Relaxed point defects in SrCa3O4 (I4/mmm)

Each is one defect in a periodic cell, named by the atoms that it adds and removes. Nearby atoms may have rearranged, and its site needn't be the most stable one. Unless it was free, the lattice is the bulk crystal's, which may come from another functional.

Ca in place of one O atom (Ca25O31Sr8, charge +2), loosely relaxed in r2SCAN:
64
Lattice="-9.81 0 0 0 -9.81 0 -4.905 -4.905 9.7637" pbc="T T T"
Sr -9.801 -9.802 0.014
O -7.363 -9.811 0.011
Ca -7.262 -7.362 0.01
O -7.278 -4.907 0.021
Sr -4.856 -4.921 0.012
O -4.88 -2.485 0.006
O -9.788 -2.389 0.012
Ca -7.293 -2.422 0.02
Ca -2.429 -2.446 0.015
Sr -4.937 -0.067 0.022
O -4.937 -7.395 0.05
O -2.465 -0.057 0.058
Ca -2.727 -7.628 0.222
Sr -9.581 -4.67 0.296
O -2.416 -2.494 2.346
Ca -7.354 -9.81 2.449
O -7.378 -7.358 2.355
O -2.481 -7.405 2.423
O -7.354 -2.473 2.364
Ca -4.88 -2.481 2.439
Ca -2.46 -9.873 2.496
O -9.815 -9.799 2.533
O -4.903 -9.834 2.538
Ca -4.945 -7.4 2.507
Ca -7.27 -4.898 2.5
O -4.869 -4.948 2.52
Ca -2.425 -4.942 2.474
Ca -9.769 -2.389 2.504
Ca -9.814 -7.366 2.569
O -9.78 -4.904 2.615
Sr -7.355 -7.308 4.841
Ca -4.872 -4.99 4.84
Sr -12.176 -2.485 4.807
O -4.854 -2.493 4.825
Sr -7.323 -12.261 4.89
O -9.764 -12.247 4.894
O -12.268 -9.848 4.903
Ca -9.86 -9.812 4.864
O -7.374 -9.789 4.87
Ca -4.887 -9.824 4.885
Sr -12.267 -7.387 4.918
O -9.805 -7.371 4.928
O -4.912 -7.396 4.9
O -12.251 -4.926 4.903
Ca -9.782 -4.901 4.918
O -7.312 -4.893 4.898
Ca -4.532 -12.583 7.012
Ca -7.631 -9.496 7.082
O -9.84 -9.789 7.234
O -4.843 -4.978 7.219
Ca -9.809 -12.293 7.31
Ca -12.239 -9.825 7.347
O -4.859 -9.807 7.254
Ca -4.878 -7.365 7.341
Ca -9.861 -7.313 7.341
Ca -12.184 -4.987 7.334
O -9.795 -4.926 7.266
Ca -7.346 -4.932 7.325
O -7.439 -12.366 7.427
O -12.168 -12.325 7.379
O -12.251 -7.379 7.438
O -7.376 -7.311 7.399
Ca -6.103 -11.082 8.443
O -7.263 -9.833 9.749

Ca in place of one O atom (Ca25O31Sr8, charge +4), loosely relaxed in r2SCAN:
64
Lattice="-9.81 0 0 0 -9.81 0 -4.905 -4.905 9.7637" pbc="T T T"
O -2.447 -9.8 0.03
O -9.822 -7.364 0.033
Ca -2.443 -7.369 0.018
Sr -4.938 -4.874 0.042
O -4.945 -7.369 0.056
O -2.441 -4.862 0.057
O -7.508 -9.86 0.387
O -9.76 -2.298 0.405
Ca -8.669 -10.961 2.409
Ca -2.571 -9.834 2.419
Ca -6.751 -9.258 2.39
O -2.395 -7.417 2.371
Ca -9.789 -7.241 2.422
O -7.351 -7.183 2.355
Ca -10.375 -3.068 2.401
O -7.206 -2.602 2.37
O -2.634 -2.456 2.357
O -4.709 -9.784 2.534
Ca -4.78 -7.225 2.454
O -9.834 -5.105 2.536
Ca -2.591 -5.038 2.451
Ca -7.35 -4.896 2.466
O -4.89 -4.923 2.541
Ca -4.916 -2.46 2.465
O -9.812 -11.931 4.313
O -7.696 -9.808 4.306
O -4.946 -7.395 4.848
O -12.227 -4.865 4.846
Sr -7.386 -12.233 4.933
O -4.934 -12.202 4.906
Sr -2.466 -12.229 4.909
O -12.237 -9.782 4.875
Ca -4.797 -9.815 4.892
O -9.839 -7.386 4.879
Sr -7.391 -7.346 4.906
Sr -2.475 -7.336 4.89
Ca -9.805 -5.016 4.893
O -7.417 -4.877 4.907
Ca -4.958 -4.853 4.864
Ca -9.896 -9.727 5.088
O -4.967 -9.772 7.218
Ca -4.929 -7.347 7.207
Ca -12.272 -4.883 7.211
O -4.91 -4.898 7.164
O -9.847 -4.845 7.218
Ca -4.927 -12.21 7.29
O -9.798 -9.823 7.294
Ca -7.408 -4.886 7.289
O -12.261 -12.27 7.418
O -7.401 -12.219 7.421
Ca -12.285 -9.782 7.351
O -7.35 -7.361 7.417
O -12.312 -7.31 7.418
Ca -9.837 -7.336 7.351
Ca -9.832 -12.238 7.484
Ca -7.383 -9.788 7.485
Sr -4.947 -4.864 9.477
O -12.291 -9.785 9.717
Sr -4.898 -9.797 9.713
O -9.834 -7.33 9.716
Sr -9.822 -4.913 9.71
Ca -12.311 -12.169 9.76
Ca -12.232 -7.388 9.751
Ca -7.451 -7.308 9.761

Ca in place of one O atom (Ca25O31Sr8, charge -2), relaxed in r2SCAN:
64
Lattice="-9.81 0 0 0 -9.81 0 -4.905 -4.905 9.7637" pbc="T T T"
O -4.939 -7.339 0.016
Sr -4.876 -4.873 0.027
Ca -2.393 -2.384 0.036
Ca -9.564 -2.709 2.125
Ca -2.696 -9.571 2.221
O -2.56 -7.24 2.272
O -7.246 -2.569 2.257
Ca -7.307 -9.816 2.443
O -7.362 -7.359 2.355
Ca -9.811 -7.302 2.441
Ca -4.929 -7.307 2.438
Ca -7.302 -4.933 2.437
Ca -4.886 -2.461 2.445
O -2.547 -2.539 2.381
O -4.972 -9.785 2.508
O -9.775 -4.96 2.512
O -4.909 -4.916 2.536
Ca -2.453 -4.878 2.455
Ca -10.876 -10.934 3.46
Sr -7.439 -12.189 4.804
Sr -12.191 -7.435 4.81
O -7.354 -4.858 4.843
Ca -4.88 -9.822 4.886
Sr -7.303 -7.301 4.883
O -4.862 -7.35 4.863
O -2.457 -4.973 4.879
Ca -9.826 -4.871 4.891
Ca -4.919 -4.919 4.869
O -4.977 -2.457 4.89
O -2.498 -9.887 4.971
O -7.249 -9.731 4.978
O -9.73 -7.24 4.996
Sr -2.593 -2.588 5.037
O -9.885 -12.297 5.05
Ca -9.603 -9.594 5.09
O -4.883 -9.82 7.239
O -4.907 -4.897 7.198
Ca -4.961 -12.267 7.307
Ca -9.809 -12.248 7.339
Ca -12.247 -9.821 7.324
O -9.766 -9.764 7.33
Ca -4.865 -7.367 7.275
Ca -12.266 -4.954 7.316
O -9.823 -4.879 7.25
Ca -7.371 -4.863 7.281
O -7.367 -12.217 7.375
Ca -7.308 -9.764 7.359
O -12.212 -7.368 7.365
Ca -9.763 -7.302 7.356
O -7.32 -7.315 7.406
O -12.296 -12.291 7.453
O -7.411 -14.607 9.624
O -14.592 -7.41 9.612
Ca -7.372 -12.202 9.715
Sr -4.885 -9.854 9.702
Ca -12.183 -7.379 9.694
O -12.275 -4.938 9.735
Sr -9.845 -4.885 9.725
Sr -4.92 -4.918 9.718
Ca -12.276 -12.273 9.762
O -4.936 -12.277 9.753
O -12.244 -9.839 9.754
O -7.323 -9.777 9.754
O -9.767 -7.322 9.762

Ca in place of one O atom (Ca25O31Sr8, charge -4), loosely relaxed in r2SCAN:
64
Lattice="-9.81 0 0 0 -9.81 0 -4.905 -4.905 9.7637" pbc="T T T"
Ca -7.4 -7.398 0.01
O -4.902 -7.362 0.003
Ca -2.413 -7.398 0.011
Sr -9.808 -4.907 0.002
O -7.362 -4.908 0.004
Sr -4.907 -4.904 0.049
O -2.449 -4.91 0.001
Ca -7.397 -2.415 0.01
O -4.903 -2.449 0.003
Ca -2.415 -2.412 0.009
Sr -4.905 -0.002 0.002
O -7.244 -7.247 2.323
O -2.568 -7.243 2.316
O -7.234 -2.576 2.32
O -2.563 -2.568 2.322
Ca -9.818 -9.806 2.401
Ca -7.197 -9.807 2.392
Ca -2.615 -9.814 2.414
Ca -4.903 -7.337 2.435
Ca -9.808 -7.196 2.417
Ca -7.333 -4.907 2.432
Ca -2.476 -4.909 2.433
Ca -9.818 -2.614 2.389
Ca -4.903 -2.48 2.431
O -4.906 -9.812 2.542
O -9.811 -4.905 2.542
O -4.905 -4.907 2.526
Sr -12.21 -12.215 4.817
Sr -7.421 -12.201 4.804
Sr -12.215 -7.406 4.82
Sr -7.407 -7.413 4.816
Ca -4.905 -4.905 4.845
Ca -4.903 -9.809 4.923
O -4.906 -7.356 4.855
Ca -9.814 -4.908 4.922
O -7.352 -4.9 4.864
O -2.454 -4.905 4.854
O -4.911 -2.459 4.864
Ca -9.828 -9.797 5.084
O -7.214 -9.806 5.095
O -2.576 -9.811 5.072
O -9.81 -7.232 5.071
O -9.816 -2.594 5.097
O -4.902 -4.909 7.125
Ca -4.904 -12.248 7.266
O -4.897 -9.812 7.279
Ca -4.901 -7.374 7.268
Ca -12.249 -4.911 7.268
O -9.81 -4.913 7.279
Ca -7.374 -4.909 7.266
O -12.272 -12.267 7.397
Ca -9.813 -12.283 7.371
O -7.354 -12.267 7.396
Ca -12.281 -9.808 7.367
O -9.805 -9.815 7.373
Ca -7.337 -9.808 7.369
O -12.267 -7.353 7.397
Ca -9.811 -7.34 7.365
O -7.355 -7.35 7.396
Sr -4.904 -4.909 9.53
O -4.907 -12.219 9.628
O -4.908 -7.405 9.635
O -12.218 -4.906 9.635
O -7.404 -4.905 9.627

Ca in place of one O atom (Ca25O31Sr8, charge +3, atomic moments summing to 0.3 μB), loosely relaxed in r2SCAN:
64
Lattice="-9.81 0 0 0 -9.81 0 -4.905 -4.905 9.7637" pbc="T T T"
O -7.357 -9.769 0.018
O -2.431 -9.809 0.007
O -9.812 -7.38 0.007
O -4.931 -7.345 0.006
Sr -4.94 -4.872 0.014
O -2.468 -4.88 0.005
O -0.042 -2.454 0.02
Ca -6.895 -9.445 2.202
Ca -10.175 -2.916 2.206
O -7.337 -7.277 2.329
O -2.534 -2.475 2.33
Ca -2.562 -9.79 2.406
O -2.445 -7.367 2.355
Ca -9.832 -7.248 2.407
Ca -4.839 -7.246 2.435
Ca -2.566 -4.973 2.436
Ca -7.354 -4.893 2.439
O -7.351 -2.462 2.355
Ca -4.919 -2.459 2.437
O -4.795 -9.756 2.493
O -9.866 -5.015 2.496
O -4.924 -4.888 2.53
Ca -8.712 -10.908 3.247
O -7.47 -9.832 4.633
O -9.787 -2.34 4.635
O -4.895 -12.232 4.873
Sr -2.461 -12.24 4.874
Ca -4.884 -9.797 4.872
O -2.461 -9.776 4.884
O -9.845 -7.351 4.885
O -4.939 -7.359 4.862
Sr -7.38 -7.35 4.874
Sr -2.504 -7.307 4.885
Ca -9.825 -4.928 4.875
O -7.389 -4.915 4.875
Ca -4.901 -4.911 4.877
O -2.453 -4.871 4.863
Sr -7.241 -2.568 5.065
Ca -10.02 -9.601 5.173
O -4.963 -9.803 7.196
O -4.926 -4.884 7.209
O -9.818 -4.85 7.197
Ca -4.877 -12.256 7.321
O -9.836 -9.787 7.308
Ca -4.933 -7.353 7.294
Ca -12.27 -4.88 7.294
Ca -7.365 -4.935 7.32
O -12.263 -12.227 7.383
Ca -9.831 -12.237 7.386
O -7.389 -12.234 7.435
Ca -12.332 -9.773 7.363
Ca -7.385 -9.79 7.385
O -7.397 -7.358 7.383
O -12.291 -7.332 7.402
Ca -9.852 -7.29 7.364
Sr -4.907 -4.905 9.624
Ca -12.278 -12.183 9.715
Sr -4.93 -9.861 9.664
Ca -7.438 -7.343 9.715
Sr -9.76 -4.883 9.663
Ca -7.36 -12.261 9.76
O -12.304 -9.772 9.756
Ca -12.283 -7.338 9.752
O -9.85 -7.318 9.757

Ca in place of one O atom (Ca25O31Sr8, charge +1, atomic moments summing to 0.4 μB), loosely relaxed in r2SCAN:
64
Lattice="-9.81 0 0 0 -9.81 0 -4.905 -4.905 9.7637" pbc="T T T"
Sr -9.799 -9.789 0.02
O -7.359 -9.813 0.01
Ca -7.278 -7.357 0.004
O -7.265 -4.883 0.039
Sr -4.856 -4.912 0.009
O -4.889 -2.47 0.006
Ca -2.427 -2.453 0.008
O -9.784 -2.386 0.032
Ca -7.301 -2.431 0.026
Sr -4.937 -0.061 0.024
O -4.95 -7.382 0.058
O -2.467 -0.057 0.062
Ca -2.733 -7.626 0.229
Sr -9.592 -4.71 0.271
O -2.416 -2.494 2.339
O -7.387 -7.353 2.364
O -2.537 -7.43 2.447
Ca -2.408 -4.952 2.434
O -7.35 -2.462 2.372
Ca -4.881 -2.476 2.434
Ca -2.465 -9.869 2.497
Ca -7.359 -9.806 2.453
O -4.913 -9.828 2.541
Ca -9.829 -7.358 2.534
Ca -4.957 -7.392 2.509
Ca -7.276 -4.893 2.498
O -4.864 -4.944 2.518
Ca -9.767 -2.401 2.497
O -9.821 -9.801 2.55
O -9.758 -4.876 2.631
Ca -4.866 -4.995 4.832
Sr -12.16 -2.493 4.793
O -4.841 -2.491 4.804
Sr -7.312 -12.254 4.908
O -9.756 -12.247 4.896
O -2.467 -9.856 4.907
Ca -9.856 -9.815 4.884
O -7.382 -9.784 4.88
Ca -4.905 -9.824 4.892
Sr -12.279 -7.397 4.929
O -9.818 -7.363 4.915
O -4.92 -7.388 4.897
Sr -7.36 -7.317 4.86
O -12.24 -4.937 4.886
Ca -9.779 -4.899 4.926
O -7.304 -4.896 4.894
Ca -4.498 -12.585 6.995
Ca -7.598 -9.515 7.143
O -9.836 -9.792 7.237
O -4.892 -9.752 7.244
O -4.826 -4.979 7.211
O -12.129 -12.357 7.347
Ca -9.795 -12.29 7.314
Ca -4.884 -7.372 7.345
Ca -9.856 -7.327 7.339
Ca -12.177 -4.992 7.334
O -9.79 -4.936 7.268
Ca -7.342 -4.93 7.332
O -7.437 -12.393 7.44
Ca -12.269 -9.837 7.365
O -12.248 -7.377 7.446
O -7.379 -7.301 7.394
Ca -6.061 -11.141 8.463
O -7.291 -9.759 9.649

Ca in place of one O atom (Ca25O31Sr8, charge -1, atomic moments summing to 0.5 μB), loosely relaxed in r2SCAN:
64
Lattice="-9.81 0 0 0 -9.81 0 -4.905 -4.905 9.7637" pbc="T T T"
O -4.936 -7.344 0.006
Sr -4.878 -4.877 0.02
Ca -2.404 -2.408 0.017
Ca -9.55 -2.738 2.138
Ca -2.729 -9.561 2.192
O -2.562 -7.242 2.277
O -7.241 -2.564 2.257
Ca -7.308 -9.818 2.44
Ca -9.808 -7.302 2.429
O -7.357 -7.349 2.355
Ca -4.935 -7.298 2.429
Ca -7.294 -4.934 2.431
Ca -2.457 -4.882 2.449
Ca -4.885 -2.465 2.449
O -2.509 -2.523 2.378
O -4.966 -9.779 2.506
O -9.768 -4.972 2.509
O -4.902 -4.911 2.538
Ca -10.887 -10.932 3.484
Sr -7.445 -12.191 4.803
Sr -12.2 -7.427 4.82
Ca -4.882 -9.819 4.891
O -4.861 -7.352 4.859
Sr -7.297 -7.296 4.879
O -2.46 -4.976 4.882
Ca -9.82 -4.876 4.895
O -7.353 -4.859 4.855
Ca -4.924 -4.916 4.878
O -4.982 -2.456 4.883
O -9.911 -12.311 5.01
O -12.28 -9.887 4.97
O -7.248 -9.728 4.987
O -9.736 -7.251 4.986
Sr -2.612 -2.605 5.047
Ca -9.575 -9.557 5.093
O -4.874 -9.823 7.235
O -9.819 -4.886 7.247
O -4.9 -4.897 7.212
Ca -4.964 -12.265 7.316
Ca -9.817 -12.247 7.329
Ca -12.246 -9.821 7.325
O -9.758 -9.776 7.315
Ca -4.866 -7.369 7.281
Ca -12.272 -4.955 7.318
Ca -7.373 -4.86 7.284
O -7.369 -12.215 7.376
Ca -7.301 -9.768 7.361
O -12.213 -7.363 7.372
Ca -9.765 -7.299 7.361
O -7.319 -7.314 7.409
O -12.293 -12.283 7.455
O -7.412 -14.616 9.646
O -14.611 -7.402 9.632
Ca -7.376 -12.196 9.708
Sr -4.88 -9.856 9.697
Ca -12.182 -7.381 9.695
O -12.283 -4.935 9.744
Sr -9.859 -4.882 9.711
Sr -4.921 -4.912 9.729
Ca -12.275 -12.271 9.758
O -4.935 -12.279 9.752
O -12.243 -9.831 9.756
O -7.322 -9.772 9.758
O -9.763 -7.323 9.761

Ca in place of one O atom (Ca25O31Sr8, charge -3, atomic moments summing to 0.4 μB), loosely relaxed in r2SCAN:
64
Lattice="-9.81 0 0 0 -9.81 0 -4.905 -4.905 9.7637" pbc="T T T"
Ca -7.394 -7.401 0.015
O -4.903 -7.363 0.001
O -7.367 -4.909 0.009
Sr -4.91 -4.901 0.031
O -2.447 -4.908 0.002
Ca -7.398 -2.414 0.01
O -4.903 -2.444 0.01
Ca -2.409 -2.417 0.016
O -2.511 -7.301 2.299
O -7.227 -7.236 2.33
O -7.245 -2.566 2.343
O -2.575 -2.585 2.331
Ca -7.21 -9.8 2.393
Ca -2.662 -9.821 2.422
Ca -9.911 -9.712 2.382
Ca -4.894 -7.337 2.438
Ca -9.801 -7.151 2.423
Ca -7.323 -4.904 2.437
Ca -2.476 -4.917 2.437
Ca -9.823 -2.604 2.393
Ca -4.906 -2.488 2.437
O -4.924 -9.821 2.538
O -9.802 -4.89 2.537
O -4.893 -4.919 2.532
Sr -12.224 -12.224 4.821
Sr -7.389 -12.235 4.831
Sr -12.221 -7.402 4.83
Sr -7.398 -7.399 4.82
Ca -4.911 -9.819 4.918
O -4.905 -7.368 4.856
Ca -9.804 -4.899 4.917
O -7.342 -4.906 4.876
Ca -4.892 -4.918 4.858
O -2.443 -4.908 4.856
O -4.907 -2.47 4.877
Ca -9.827 -9.793 5.054
O -7.257 -9.823 5.057
O -2.586 -9.815 5.069
O -9.808 -7.224 5.069
O -9.8 -2.553 5.056
O -4.886 -4.925 7.152
Ca -4.898 -12.252 7.276
O -9.815 -9.807 7.328
O -4.917 -9.828 7.267
Ca -4.895 -7.389 7.266
Ca -12.233 -4.916 7.267
O -9.795 -4.895 7.267
Ca -7.372 -4.914 7.276
O -12.274 -12.271 7.399
Ca -9.817 -12.279 7.363
O -7.352 -12.269 7.39
Ca -12.29 -9.812 7.369
Ca -7.342 -9.803 7.364
O -12.262 -7.359 7.396
Ca -9.807 -7.331 7.37
O -7.35 -7.346 7.399
Sr -4.893 -4.918 9.546
O -4.906 -7.423 9.622
O -12.198 -4.906 9.622
Ca -7.344 -12.278 9.749
O -4.942 -12.247 9.675
O -7.375 -4.87 9.674
Sr -4.902 -9.822 9.751
Sr -9.798 -4.908 9.751
